Relaxed surfaces of Pr5Si4 (P41212)

Miller indices refer to the conventional cell with roughly a = 7.9 Å, c = 14.9 Å. A slab's termination, or an adsorbate's site, needn't be the most stable one. Unless it was free, the lattice is the bulk crystal's, which may come from another functional.

A (110) slab (40 Pr and 32 Si atoms, net moment 17.1 μB), relaxed in r2SCAN:
72
Lattice="11.2557 0 0 0 15.3934 0 0 0 26.8157" pbc="T T F"
Pr 9.07 11.734 7.907
Si 3.574 8.511 8.341
Si 7.693 6.78 8.373
Pr 0.809 9.558 8.448
Pr 10.525 5.721 8.487
Pr 4.881 5.784 8.544
Pr 6.288 9.478 8.558
Si 9.189 8.56 9.121
Si 2.064 6.897 9.226
Si 0.115 12.251 9.702
Pr 5.697 15.391 9.666
Si 10.951 3.045 9.812
Si 6.837 12.376 9.759
Si 4.549 2.952 9.856
Pr 7.787 3.21 9.934
Pr 3.477 12.217 9.871
Pr 2.097 1.004 10.026
Pr 9.312 14.648 10.077
Pr 2.169 4.618 11.226
Si 1.178 10.633 11.287
Si 5.829 10.712 11.305
Pr 9.078 10.731 11.347
Si 5.41 4.695 11.354
Si 10.095 4.754 11.37
Pr 7.662 6.946 11.404
Pr 11.243 7.679 11.385
Pr 3.604 8.441 11.397
Si 3.605 14.512 12.02
Si 7.663 0.896 12.115
Pr 0.651 13.466 12.473
Pr 10.607 1.933 12.572
Pr 4.849 1.921 12.726
Pr 6.431 13.458 12.667
Si 2.08 0.784 13.09
Si 9.185 14.595 13.146
Pr 3.494 11.57 13.356
Pr 7.762 3.873 13.46
Si 2.07 6.898 13.67
Si 9.176 8.481 13.726
Pr 4.825 5.761 14.149
Pr 6.406 9.617 14.09
Pr 0.648 9.629 14.244
Pr 10.605 5.77 14.343
Si 3.593 8.593 14.7
Si 7.651 6.815 14.795
Pr 7.652 0.744 15.419
Si 1.16 12.451 15.445
Pr 3.594 14.643 15.412
Pr 0.013 15.375 15.43
Si 10.078 2.937 15.529
Pr 2.177 3.034 15.468
Si 5.427 3.015 15.511
Si 5.845 12.392 15.461
Pr 9.086 12.315 15.59
Pr 1.943 6.951 16.739
Pr 9.159 8.701 16.79
Pr 7.779 4.521 16.945
Pr 3.468 10.906 16.882
Si 6.706 10.649 16.96
Si 0.305 10.742 17.003
Si 11.141 4.554 17.114
Si 4.419 4.68 17.057
Pr 5.558 7.694 17.15
Si 9.192 14.593 17.59
Si 2.067 0.864 17.695
Pr 4.967 1.781 18.258
Pr 0.731 13.418 18.329
Pr 6.374 13.48 18.272
Pr 10.446 1.861 18.368
Si 3.562 14.476 18.443
Si 7.681 0.814 18.475
Pr 2.186 4.037 18.908

A (110) slab (40 Pr and 32 Si atoms, net moment 16 μB), relaxed in r2SCAN with the first 27 atoms held:
72
Lattice="11.2557 0 0 0 15.3934 0 0 0 26.6585" pbc="T T F"
Pr 7.7 6.891 11.219
Pr 3.556 8.502 11.219
Si 5.471 4.569 11.348
Pr 2.188 4.654 11.336
Si 10.07 4.756 11.344
Pr 0 7.697 11.258
Si 1.185 10.637 11.344
Pr 9.067 10.74 11.336
Si 5.785 10.825 11.348
Si 7.692 0.908 12.223
Si 3.564 14.486 12.223
Pr 10.654 1.923 12.577
Pr 0.601 13.471 12.577
Pr 4.797 1.926 12.807
Pr 6.458 13.468 12.807
Si 2.06 0.721 13.251
Si 9.196 14.673 13.251
Pr 7.777 3.848 13.408
Pr 3.478 11.545 13.408
Si 2.06 6.976 13.565
Si 9.196 8.417 13.565
Pr 4.797 5.771 14.009
Pr 6.458 9.622 14.009
Pr 10.654 5.774 14.238
Pr 0.601 9.619 14.238
Si 7.692 6.789 14.593
Si 3.564 8.604 14.593
Pr 2.161 3.661 7.948
Pr 9.095 11.732 7.948
Si 7.71 6.989 8.195
Si 3.546 8.404 8.195
Pr 10.406 5.8 8.426
Pr 0.849 9.593 8.426
Pr 5.05 5.828 8.595
Pr 6.206 9.566 8.595
Si 2.064 6.694 9.045
Si 9.192 8.699 9.045
Pr 5.628 0 9.753
Si 4.415 2.936 9.817
Si 11.115 3.103 9.757
Si 0.141 12.29 9.757
Si 6.841 12.457 9.817
Pr 7.809 3.073 9.957
Pr 3.446 12.32 9.957
Pr 1.981 0.778 10.155
Pr 9.274 14.615 10.155
Pr 0 0 15.53
Pr 7.678 0.845 15.498
Si 10.113 2.957 15.51
Si 5.42 3.058 15.526
Si 5.836 12.335 15.526
Si 1.143 12.436 15.51
Pr 3.577 14.548 15.498
Pr 2.171 3.032 15.693
Pr 9.085 12.361 15.693
Pr 2.065 6.791 16.681
Pr 9.191 8.602 16.681
Pr 7.796 4.566 16.912
Pr 3.459 10.827 16.912
Si 10.97 4.672 17.03
Si 4.507 4.779 16.964
Pr 5.628 7.697 17.033
Si 6.749 10.614 16.964
Si 0.286 10.722 17.03
Si 2.078 0.697 17.703
Si 9.177 14.696 17.703
Pr 4.859 1.873 18.313
Pr 6.396 13.52 18.313
Pr 10.519 2.002 18.391
Pr 0.737 13.392 18.391
Si 7.648 0.951 18.536
Si 3.608 14.442 18.536

A (001) slab (20 Pr and 16 Si atoms, net moment 4.8 μB), relaxed in r2SCAN with the first 14 atoms held:
36
Lattice="7.959 0 0 0 7.959 0 0 0 30.2329" pbc="T T F"
Si 1.568 6.614 12.349
Pr 3.897 0.967 12.434
Si 6.277 3.358 12.536
Pr 0.162 1.012 13.551
Pr 3.817 4.992 13.554
Si 5.661 7.337 14.569
Pr 0.082 4.946 14.671
Si 2.412 2.634 14.756
Pr 5.499 2.46 15.477
Si 5.325 5.547 16.197
Pr 3.013 7.877 16.282
Si 0.622 2.298 16.384
Pr 2.967 4.142 17.399
Pr 6.947 7.797 17.402
Pr 2.149 4.939 7.913
Pr 4.972 0.038 8.784
Si 7.421 5.751 8.775
Si 2.933 2.253 9.026
Pr 1.026 0.143 9.699
Pr 5.195 3.922 9.693
Si 3.336 6.229 10.654
Si 6.612 1.524 10.932
Pr 0.984 3.869 10.911
Pr 6.452 6.41 11.648
Si 4.608 1.69 18.47
Pr 6.902 4.105 18.552
Si 1.323 6.385 18.623
Pr 1.516 1.507 19.238
Si 6.397 1.328 20.087
Si 1.68 4.579 20.174
Pr 3.935 7.064 20.299
Si 5.89 5.088 21.209
Pr 4.022 2.983 21.315
Pr 0.014 6.979 21.376
Si 2.083 0.948 22.088
Pr 7.891 3.043 22.096

A (101) slab (40 Pr and 32 Si atoms, net moment 11 μB), relaxed in r2SCAN:
72
Lattice="7.959 0 0 0 17.3292 0 0 0 29.8703" pbc="T T F"
Si 6.415 4.497 8.108
Si 5.141 0.205 8.225
Pr 7.698 1.866 8.396
Pr 3.947 2.866 8.66
Si 2.402 8.605 9.019
Pr 0.998 5.847 9.155
Pr 4.961 6.852 9.394
Pr 6.931 15.461 9.419
Si 6.547 12.45 9.775
Pr 1.535 12.89 9.919
Pr 3.027 16.414 10.128
Pr 7.813 9.642 10.191
Si 5.613 0.923 10.464
Pr 4.159 10.627 10.475
Si 1.599 3.123 10.641
Si 4.715 13.691 10.752
Pr 6.425 3.946 11.033
Si 3.374 4.781 11.141
Si 7.322 6.889 11.6
Pr 2.479 7.777 11.901
Si 5.509 8.473 12.046
Si 0.658 15.184 12.058
Pr 0.184 1.014 12.27
Si 1.716 10.804 12.406
Pr 5.509 16 12.713
Pr 3.868 2.061 12.793
Pr 7.044 12.546 12.795
Si 2.418 16.507 13.158
Pr 1.044 4.812 13.267
Pr 2.997 13.487 13.252
Pr 4.955 5.87 13.759
Pr 7.802 8.78 14.047
Si 6.642 3.131 14.059
Pr 4.094 9.752 14.608
Si 6.286 0.847 14.844
Si 1.38 11.387 14.755
Si 2.307 7.107 15.026
Si 5.359 13.896 15.115
Pr 0.114 15.531 15.262
Si 2.663 4.823 15.811
Pr 3.823 16.503 15.824
Pr 0.975 2.084 16.111
Pr 5.023 3.141 16.604
Pr 6.976 11.796 16.618
Si 6.397 8.776 16.713
Pr 7.847 5.893 17.077
Pr 3.064 12.737 17.075
Pr 1.529 9.283 17.157
Si 5.695 14.479 17.465
Pr 4.163 6.939 17.6
Si 4.637 10.098 17.812
Si 1.53 16.81 17.824
Pr 6.459 0.177 17.969
Si 3.342 1.064 18.27
Si 7.353 3.173 18.729
Pr 2.446 4.008 18.837
Si 0.736 11.592 19.118
Si 5.578 4.831 19.229
Si 1.633 7.031 19.406
Pr 0.18 14.656 19.395
Pr 7.007 8.869 19.742
Pr 3.834 15.64 19.679
Pr 5.514 12.393 19.951
Si 2.567 12.833 20.096
Pr 0.981 1.102 20.476
Pr 2.951 9.822 20.451
Pr 4.978 2.107 20.716
Si 6.381 16.678 20.851
Pr 7.926 5.088 21.21
Pr 3.718 6.088 21.474
Si 1.162 7.748 21.645
Si 2.436 3.457 21.762

A (221) slab (80 Pr and 64 Si atoms, net moment 31.3 μB), relaxed in r2SCAN with the first 54 atoms held:
144
Lattice="11.2557 0 0 5.6278 31.2969 0 0 0 28.6832" pbc="T T F"
Pr 3.556 6.733 12
Pr 5.628 13.744 11.97
Pr 10.654 0.017 12.153
Pr 13.328 14.529 12.154
Si 13.32 20.596 12.243
Pr 12.086 23.488 12.178
Si 14.824 28.592 12.34
Si 4.443 16.652 12.416
Pr 7.816 16.751 12.442
Si 11.098 16.837 12.445
Pr 6.229 23.444 12.403
Pr 10.425 31.275 12.379
Si 12.441 8.811 12.506
Pr 9.067 8.913 12.517
Si 5.785 8.994 12.544
Si 9.191 22.381 12.569
Si 7.688 30.01 12.599
Pr 7.777 1.762 13.316
Si 2.06 4.81 14.033
Si 3.564 12.439 14.063
Si 11.413 25.826 14.088
Pr 14.695 25.907 14.115
Si 6.813 26.009 14.126
Pr 11.857 11.376 14.229
Si 5.471 17.983 14.187
Pr 13.444 18.069 14.191
Si 10.07 18.168 14.217
Pr 4.797 3.545 14.253
Si 9.196 6.228 14.292
Si 7.692 14.224 14.389
Pr 10.654 3.506 14.479
Pr 6.458 11.332 14.454
Pr 7.7 20.291 14.479
Pr 9.183 28.087 14.632
Pr 3.478 9.333 14.7
Pr 11.256 21.076 14.662
Pr 5.628 28.886 14.738
Pr 14.811 21.875 14.768
Pr 6.458 7.333 14.946
Pr 10.654 15.159 14.921
Pr 13.328 29.671 14.922
Si 7.692 4.441 15.011
Si 9.196 12.438 15.108
Pr 4.797 15.121 15.147
Si 10.07 0.498 15.184
Pr 2.188 0.597 15.21
Si 5.471 0.682 15.213
Pr 11.857 7.289 15.171
Si 3.564 6.227 15.337
Si 12.441 23.954 15.274
Si 5.785 24.137 15.312
Pr 9.067 24.056 15.285
Si 13.316 13.855 15.367
Pr 7.777 16.904 16.084
Pr 2.163 2.551 7.89
Si 5.796 26.953 8.662
Pr 9.054 26.975 8.717
Pr 10.411 4.575 8.774
Si 7.671 5.705 8.831
Si 12.335 27.225 8.776
Pr 4.989 4.63 8.916
Pr 11.22 30.031 8.97
Si 3.563 7.333 9.064
Pr 5.68 22.096 9.191
Pr 14.795 28.978 9.22
Si 2.058 5.45 9.523
Pr 11.99 8.389 9.484
Si 4.385 1.559 9.618
Si 11.134 1.685 9.572
Pr 6.359 8.322 9.584
Pr 9.2 23.087 9.562
Pr 7.561 30.571 9.551
Si 6.744 24.964 9.707
Pr 7.8 1.669 9.759
Si 11.429 25.251 9.763
Pr 14.65 25.311 9.867
Si 9.179 7.099 10.025
Pr 13.503 17.856 10.641
Si 7.681 20.993 11.181
Si 11.523 10.742 11.314
Si 9.212 28.637 11.284
Pr 2.171 2.947 11.42
Si 5.444 2.899 11.383
Si 10.087 3.016 11.394
Pr 3.452 10.694 11.41
Si 6.757 10.878 11.404
Si 14.821 22.41 11.454
Pr 6.236 27.503 11.532
Pr 10.395 19.709 11.56
Si 13.282 30.406 11.562
Pr 7.666 5.111 11.822
Pr 5.038 19.711 11.801
Pr 12.032 27.581 11.757
Pr 11.268 5.925 11.935
Pr 9.185 12.757 12.001
Pr 9.12 25.499 12.002
Si 13.273 19.922 16.793
Si 14.809 27.681 16.777
Pr 7.8 1.854 16.871
Si 4.52 2.077 16.948
Si 5.817 9.7 16.907
Pr 9.086 9.738 16.878
Si 12.424 9.806 16.942
Si 9.159 21.421 16.942
Si 10.979 1.902 16.983
Si 7.693 29.364 16.965
Pr 2.081 4.029 17.056
Pr 4.87 18.715 17.125
Pr 11.874 26.618 17.101
Pr 10.61 18.634 17.233
Pr 6.488 26.48 17.224
Pr 9.315 5.66 17.341
Pr 3.595 11.919 17.291
Pr 11.255 12.714 17.464
Pr 14.755 24.505 17.514
Pr 5.688 4.902 17.597
Pr 7.71 13.508 17.639
Si 7.71 19.585 17.573
Si 9.202 27.647 17.614
Pr 6.388 22.286 17.762
Pr 10.513 30.358 17.789
Si 14.749 21.404 17.948
Pr 11.854 22.453 17.87
Si 13.285 29.246 17.882
Pr 16.128 30.355 17.888
Pr 3.463 7.96 17.98
Si 10.066 15.623 17.987
Si 5.502 15.703 17.997
Si 6.855 7.796 18.071
Pr 13.445 15.631 18.13
Si 11.386 7.903 18.171
Si 9.21 11.4 19.518
Pr 7.779 17.075 19.567
Si 13.338 13.066 19.717
Si 4.507 17.007 19.721
Si 11.053 16.996 19.736
Pr 13.533 18.985 19.697
Pr 6.29 10.391 19.839
Pr 9.072 8.063 20.038
Pr 12.084 10.293 19.955
Si 3.588 11.319 20.281
Pr 4.923 14.05 20.537
Si 7.71 12.963 20.614
Pr 10.51 14.136 20.626

A (111) slab (40 Pr and 32 Si atoms, net moment 14.9 μB), relaxed in r2SCAN with the first 28 atoms held:
72
Lattice="11.2557 0 0 5.6278 16.3899 0 0 0 26.8286" pbc="T T F"
Si 7.692 11.852 11.64
Si 9.196 9.97 12.047
Si 5.471 15.591 12.076
Pr 13.444 15.675 12.093
Si 10.07 15.768 12.136
Pr 10.654 12.684 12.322
Si 13.316 11.323 12.541
Pr 4.797 12.607 12.538
Pr 2.072 1.427 12.753
Pr 5.628 2.169 13.066
Pr 9.183 2.939 13.306
Si 5.785 6.948 13.302
Pr 9.067 7.023 13.343
Si 12.441 7.122 13.371
Pr 7.777 14.207 13.763
Si 6.813 4.902 14.155
Pr 3.439 5.001 14.183
Si 11.413 5.076 14.224
Pr 3.556 9.085 14.22
Pr 11.256 9.855 14.46
Pr 7.7 10.597 14.773
Si 7.688 0.701 14.985
Pr 16.053 15.806 14.988
Pr 10.654 15.73 15.204
Si 10.07 12.646 15.39
Pr 13.444 12.739 15.433
Si 3.568 2.054 15.479
Si 5.471 12.823 15.45
Pr 11.382 4.107 7.842
Si 11.387 8.881 8.124
Pr 3.399 8.988 8.209
Si 6.733 9.183 8.283
Pr 3.561 4.979 8.399
Si 12.378 6.808 8.874
Si 5.774 7.099 8.931
Pr 9.004 7.095 9.035
Pr 9.191 10.847 9.044
Pr 5.638 11.898 8.959
Pr 4.879 1.255 9.719
Si 2.039 2.572 9.653
Pr 13.308 12.601 9.696
Pr 10.526 1.191 9.901
Si 9.185 3.963 10.033
Si 15.759 14.504 10.146
Si 11 14.705 10.141
Pr 7.809 14.651 10.23
Si 7.713 2.119 10.741
Pr 6.492 4.974 11.003
Si 3.571 10.211 10.985
Pr 11.865 9.052 11.052
Si 3.577 3.76 11.224
Pr 11.832 4.844 11.239
Pr 3.474 6.975 11.184
Pr 6.396 9.059 11.288
Si 2.057 0.187 15.666
Si 9.205 8.252 16.179
Si 9.153 1.992 16.339
Pr 12.036 2.841 16.322
Pr 6.215 7.148 16.379
Pr 6.248 3.001 16.465
Pr 9.146 5.078 16.488
Pr 12.13 7.066 16.512
Si 13.326 10.038 16.884
Si 3.562 8.16 17.096
Pr 7.785 13.849 17.204
Si 11.175 13.675 17.435
Si 15.633 13.721 17.424
Si 7.706 9.476 17.598
Pr 5.062 10.701 17.631
Pr 10.393 10.694 17.772
Pr 13.572 15.854 17.755
Pr 13.396 12.435 18.957

A (112) slab (60 Pr and 48 Si atoms, net moment 22.8 μB), relaxed in r2SCAN with the first 40 atoms held:
108
Lattice="11.2557 0 0 0 19.0695 0 0 0 29.2482" pbc="T T F"
Pr 7.7 11.784 12.323
Pr 7.7 0.211 12.382
Pr 9.106 5.998 12.353
Pr 7.777 15.532 12.353
Pr 6.229 8.042 12.819
Pr 0 0.838 12.889
Pr 0.831 7.905 13.002
Si 9.191 9.071 13.132
Pr 3.556 1.511 13.333
Si 10.07 13.581 13.483
Pr 2.188 13.659 13.55
Si 5.471 13.735 13.59
Pr 4.797 16.73 13.973
Si 3.568 8.615 14.072
Si 2.064 10.536 14.203
Pr 10.654 16.597 14.16
Si 2.06 17.964 14.326
Si 0.157 5.363 14.441
Pr 3.439 5.425 14.501
Si 6.813 5.512 14.555
Si 1.185 3.162 14.693
Pr 9.067 3.249 14.748
Si 5.785 3.31 14.808
Si 7.688 9.778 14.922
Si 7.692 17.207 15.045
Pr 5.027 11.146 15.089
Si 9.196 0.058 15.176
Pr 10.425 11.013 15.275
Si 11.098 14.008 15.658
Pr 7.816 14.084 15.698
Si 4.443 14.162 15.765
Pr 9.183 7.162 15.915
Si 3.564 18.672 16.117
Pr 6.458 0.769 16.246
Pr 0.601 0.631 16.429
Pr 5.628 7.835 16.359
Pr 3.478 2.676 16.896
Pr 2.072 8.462 16.866
Pr 2.149 12.211 16.896
Pr 2.072 15.959 16.925
Pr 3.484 9.154 7.899
Pr 2.274 15.154 8.186
Pr 5.647 4.32 8.413
Pr 0.603 11.357 8.36
Pr 6.388 11.428 8.511
Si 3.496 12.165 8.679
Si 4.514 16.877 9.022
Si 11.045 16.983 9.006
Pr 9.18 4.813 9.117
Pr 7.774 16.782 9.095
Pr 10.457 0.867 9.401
Pr 4.925 0.801 9.6
Si 9.167 11.804 9.609
Si 7.646 2.219 9.705
Si 5.79 8.714 9.785
Si 7.723 13.734 9.859
Pr 9.037 8.784 10.044
Si 1.245 8.88 9.975
Si 6.801 6.473 10.149
Si 0.183 6.702 10.212
Si 2.038 13.076 10.399
Si 3.554 3.393 10.528
Pr 3.427 6.602 10.527
Si 2.08 1.461 10.629
Pr 4.872 14.267 10.636
Pr 10.619 14.433 10.561
Pr 2.17 17.538 11.037
Si 5.521 17.325 11.133
Si 10.058 17.492 11.178
Pr 3.571 10.48 11.382
Si 9.191 2.87 11.531
Pr 0.837 4.106 11.669
Pr 0.017 11.159 11.837
Pr 6.209 3.937 11.88
Pr 0.571 4.688 17.358
Pr 5.644 16.548 17.412
Pr 6.492 4.58 17.591
Si 3.575 5.751 17.664
Pr 7.801 10.331 18.039
Pr 9.15 17.304 17.986
Si 4.422 10.262 18.086
Si 11.161 10.447 18.14
Pr 10.504 13.434 18.61
Si 9.19 5.279 18.721
Pr 4.977 13.29 18.737
Si 7.707 7.293 18.768
Si 7.642 14.643 18.826
Pr 9.048 1.979 18.922
Si 5.802 2.007 19.02
Si 6.744 18.875 19.143
Si 1.125 2.207 19.167
Pr 3.417 18.959 19.206
Si 2.07 14.046 19.425
Si 0.242 18.994 19.356
Si 2.057 6.384 19.489
Pr 10.701 7.843 19.512
Si 3.551 15.944 19.712
Pr 4.744 7.747 19.775
Pr 3.572 3.855 20.122
Pr 2.172 10.962 20.149
Si 9.992 10.768 20.248
Si 5.573 10.658 20.279
Si 9.136 15.375 20.526
Pr 0.684 16.386 20.734
Pr 0.05 4.579 20.863
Pr 6.399 16.509 20.862
Pr 7.868 12.66 21.148
Pr 7.904 8.95 21.384
